Relaxed surfaces of GaVO4 (I-4)

Miller indices refer to the conventional cell with roughly a = 5.6 Å, c = 8.1 Å. A slab's termination, or an adsorbate's site, needn't be the most stable one. Unless it was free, the lattice is the bulk crystal's, which may come from another functional.

A (100) slab with F added as an adsorbate (1 F, 3 Ga, 12 O and 3 V atoms, net moment 1 μB), relaxed in r2SCAN with the first 11 atoms held:
19
Lattice="5.379 0 0 0 8.0327 0 0 0 22.5239" pbc="T T F"
O 4.734 6.87 6.207
O 1.468 5.135 6.639
V 0.063 6.001 7.318
Ga 2.64 4.359 7.683
O 4.314 4.784 7.961
O 2.129 2.982 8.711
O 0.601 6.965 8.658
O 3.98 1.043 9.49
V 2.689 1.999 10.012
Ga 0 7.995 10.012
O 1.399 1.043 10.534
O 3.149 2.989 11.322
O 1.844 5.773 11.516
O 5.01 7.006 11.495
Ga 3.004 4.509 12.277
V 0.425 6.039 12.676
O 4.716 4.759 12.828
O 1.846 5.081 13.556
F 0.327 7.114 14.027

A (100) slab with F added as an adsorbate (1 F, 3 Ga, 12 O and 3 V atoms, net moment 1 μB), relaxed in r2SCAN with the first 11 atoms held:
19
Lattice="5.379 0 0 0 8.0327 0 0 0 22.5239" pbc="T T F"
O 4.734 6.87 6.207
O 1.468 5.135 6.639
V 0.063 6.001 7.318
Ga 2.64 4.359 7.683
O 4.314 4.784 7.961
O 2.129 2.982 8.711
O 0.601 6.965 8.658
O 3.98 1.043 9.49
V 2.689 1.999 10.012
Ga 0 7.995 10.012
O 1.399 1.043 10.534
O 3.204 2.994 11.289
O 4.871 7.013 11.469
O 1.481 5.232 12.249
V 0.03 5.985 12.714
Ga 2.69 3.941 12.763
O 4.233 4.879 13.192
F 2.072 2.968 14.057
O 0.295 6.91 14.174

A (100) slab with F added as an adsorbate (1 F, 3 Ga, 12 O and 3 V atoms, net moment 1 μB), relaxed in r2SCAN with the first 11 atoms held:
19
Lattice="5.379 0 0 0 8.0327 0 0 0 22.5239" pbc="T T F"
O 4.734 6.87 6.207
O 1.468 5.135 6.639
V 0.063 6.001 7.318
Ga 2.64 4.359 7.683
O 4.314 4.784 7.961
O 2.129 2.982 8.711
O 0.601 6.965 8.658
O 3.98 1.043 9.49
V 2.689 1.999 10.012
Ga 0 7.995 10.012
O 1.399 1.043 10.534
F 2.583 5.61 10.246
O 3.141 2.989 11.332
O 5.028 7.164 11.623
Ga 2.514 4.641 11.733
O 0.824 4.748 12.429
V 5.116 5.992 12.823
O 3.583 5.312 13.066
O 0.291 6.857 14.246

A (100) slab (3 Ga, 12 O and 3 V atoms), relaxed in r2SCAN with the first 11 atoms held:
18
Lattice="5.379 0 0 0 8.0327 0 0 0 22.5239" pbc="T T F"
O 4.734 6.87 6.207
O 1.468 5.135 6.639
V 0.063 6.001 7.318
Ga 2.64 4.359 7.683
O 4.314 4.784 7.961
O 2.129 2.982 8.711
O 0.601 6.965 8.658
O 3.98 1.043 9.49
V 2.689 1.999 10.012
Ga 0 7.995 10.012
O 1.399 1.043 10.534
O 3.25 2.981 11.313
O 4.78 6.966 11.367
O 1.07 4.788 12.067
Ga 2.744 4.36 12.342
V 5.319 6.003 12.708
O 3.915 5.135 13.387
O 0.644 6.875 13.819

A (100) slab (3 Ga, 12 O and 3 V atoms), relaxed in HSE06+D4 with the first 11 atoms held:
18
Lattice="5.379 0 0 0 8.0327 0 0 0 22.5239" pbc="T T F"
O 4.734 6.87 6.207
O 1.468 5.135 6.639
V 0.063 6.001 7.318
Ga 2.64 4.359 7.683
O 4.314 4.784 7.961
O 2.129 2.982 8.711
O 0.601 6.965 8.658
O 3.98 1.043 9.49
V 2.689 1.999 10.012
Ga 0 7.995 10.012
O 1.399 1.043 10.534
O 3.241 2.975 11.297
O 4.782 6.975 11.373
O 1.118 4.853 12.033
Ga 2.774 4.375 12.313
V 5.347 6.021 12.69
O 3.969 5.117 13.348
O 0.645 6.888 13.8

A (100) slab with F added as an adsorbate (1 F, 3 Ga, 12 O and 3 V atoms, net moment 1 μB), relaxed in HSE06+D4 with the first 11 atoms held:
19
Lattice="5.379 0 0 0 8.0327 0 0 0 22.5239" pbc="T T F"
O 4.734 6.87 6.207
O 1.468 5.135 6.639
V 0.063 6.001 7.318
Ga 2.64 4.359 7.683
O 4.314 4.784 7.961
O 2.129 2.982 8.711
O 0.601 6.965 8.658
O 3.98 1.043 9.49
V 2.689 1.999 10.012
Ga 0 7.995 10.012
O 1.399 1.043 10.534
O 3.192 2.986 11.275
O 4.876 6.997 11.46
O 1.471 5.233 12.235
Ga 2.692 3.951 12.744
V 0.032 5.98 12.69
O 4.243 4.887 13.149
F 2.084 2.986 14.047
O 0.295 6.909 14.154
